Relaxed point defects in Y2NiS (Cmcm)

Each is one defect in a periodic cell, named by the atoms that it adds and removes. Nearby atoms may have rearranged, and its site needn't be the most stable one. Unless it was free, the lattice is the bulk crystal's, which may come from another functional.

One Ni vacancy (Ni17S18Y36), relaxed in r2SCAN:
71
Lattice="11.5077 0 0 0 0 -11.8117 -5.7539 11.0613 0" pbc="T T T"
Y 0 1.448 -10.827
Y 3.892 1.478 -10.827
Y 7.616 1.478 -10.827
S 0 4.194 -10.827
S 3.833 4.259 -10.827
S 7.674 4.259 -10.827
Y 0 6.861 -10.827
Y 3.824 7.024 -10.827
Y 7.684 7.024 -10.827
Ni -3.786 10.308 -10.827
Ni 3.786 10.308 -10.827
Ni 1.944 0.72 -8.874
Ni 9.564 0.72 -8.874
Y -1.921 4.066 -8.857
Y 1.921 4.066 -8.857
Y 5.754 4.063 -8.857
S -1.916 6.81 -8.859
S 1.916 6.81 -8.859
S 5.754 6.817 -8.864
Ni 5.754 0.886 -8.788
Y -1.908 9.604 -8.839
Y 1.908 9.604 -8.839
Y 5.754 9.594 -8.849
Y 0 1.461 -6.896
Y 3.841 1.468 -6.887
Y 7.667 1.468 -6.887
S 0 4.241 -6.893
S 3.836 4.249 -6.888
S 7.672 4.249 -6.888
Y 0 6.995 -6.893
Y 3.832 6.995 -6.893
Y 7.676 6.995 -6.893
Ni -3.825 10.307 -6.897
Ni 0 10.283 -6.927
Ni 3.825 10.307 -6.897
Ni 1.917 0.737 -4.922
Ni 5.754 0.711 -4.922
Ni 9.591 0.737 -4.922
Y -1.915 4.063 -4.922
Y 1.915 4.063 -4.922
Y 5.754 4.08 -4.922
S -1.916 6.807 -4.922
S 1.916 6.807 -4.922
S 5.754 6.816 -4.922
Y -1.911 9.587 -4.922
Y 1.911 9.587 -4.922
Y 5.754 9.591 -4.922
Y 3.841 1.468 -2.957
Y 7.667 1.468 -2.957
S 0 4.241 -2.95
S 3.836 4.249 -2.955
S 7.672 4.249 -2.955
Y 0 6.995 -2.95
Y 3.832 6.995 -2.95
Y 7.676 6.995 -2.95
Y 0 1.461 -2.947
Ni -3.825 10.307 -2.946
Ni 0 10.283 -2.917
Ni 3.825 10.307 -2.946
Ni 5.754 0.886 -1.055
Ni 1.944 0.72 -0.969
Ni 9.564 0.72 -0.969
Y -1.921 4.066 -0.986
Y 1.921 4.066 -0.986
Y 5.754 4.063 -0.986
S -1.916 6.81 -0.984
S 1.916 6.81 -0.984
S 5.754 6.817 -0.979
Y -1.908 9.604 -1.004
Y 1.908 9.604 -1.004
Y 5.754 9.594 -0.994

One S vacancy (Ni18S17Y36), relaxed in r2SCAN:
71
Lattice="11.5077 0 0 0 0 -11.8117 -5.7539 11.0613 0" pbc="T T T"
Y 0 1.495 -10.827
Y 3.836 1.471 -10.827
Y 7.672 1.471 -10.827
S 3.821 4.235 -10.827
S 7.687 4.235 -10.827
Y 0 7.008 -10.827
Y 3.825 6.977 -10.827
Y 7.683 6.977 -10.827
Ni -3.839 10.334 -10.827
Ni 0 10.299 -10.827
Ni 3.839 10.334 -10.827
Ni 5.754 0.731 -8.862
Ni 1.917 0.764 -8.865
Ni 9.591 0.764 -8.865
Y -1.911 4.048 -8.867
Y 1.911 4.048 -8.867
Y 5.754 4.072 -8.879
S -1.913 6.806 -8.863
S 1.913 6.806 -8.863
S 5.754 6.817 -8.862
Y -1.924 9.584 -8.859
Y 1.924 9.584 -8.859
Y 5.754 9.596 -8.87
Y 0 1.471 -6.891
Y 3.84 1.468 -6.885
Y 7.667 1.468 -6.885
S 0 4.244 -6.901
S 3.826 4.244 -6.902
S 7.682 4.244 -6.902
Y 0 6.989 -6.9
Y 3.83 6.984 -6.898
Y 7.678 6.984 -6.898
Ni -3.84 10.322 -6.896
Ni 0 10.321 -6.893
Ni 3.84 10.322 -6.896
Ni 1.919 0.748 -4.922
Ni 9.589 0.748 -4.922
Ni 5.754 0.757 -4.922
Y -1.904 4.064 -4.922
Y 1.904 4.064 -4.922
Y 5.754 4.075 -4.922
S -1.918 6.812 -4.922
S 1.918 6.812 -4.922
S 5.754 6.821 -4.922
Y -1.915 9.59 -4.922
Y 1.915 9.59 -4.922
Y 5.754 9.596 -4.922
Y 0 1.471 -2.952
Y 3.84 1.468 -2.958
Y 7.667 1.468 -2.958
S 0 4.244 -2.942
S 3.826 4.244 -2.941
S 7.682 4.244 -2.941
Y 0 6.989 -2.943
Y 3.83 6.984 -2.946
Y 7.678 6.984 -2.946
Ni -3.84 10.322 -2.947
Ni 0 10.321 -2.95
Ni 3.84 10.322 -2.947
Ni 5.754 0.731 -0.981
Ni 1.917 0.764 -0.979
Ni 9.591 0.764 -0.979
Y -1.911 4.048 -0.976
Y 1.911 4.048 -0.976
Y 5.754 4.072 -0.964
S -1.913 6.806 -0.98
S 1.913 6.806 -0.98
S 5.754 6.817 -0.981
Y -1.924 9.584 -0.984
Y 1.924 9.584 -0.984
Y 5.754 9.596 -0.973
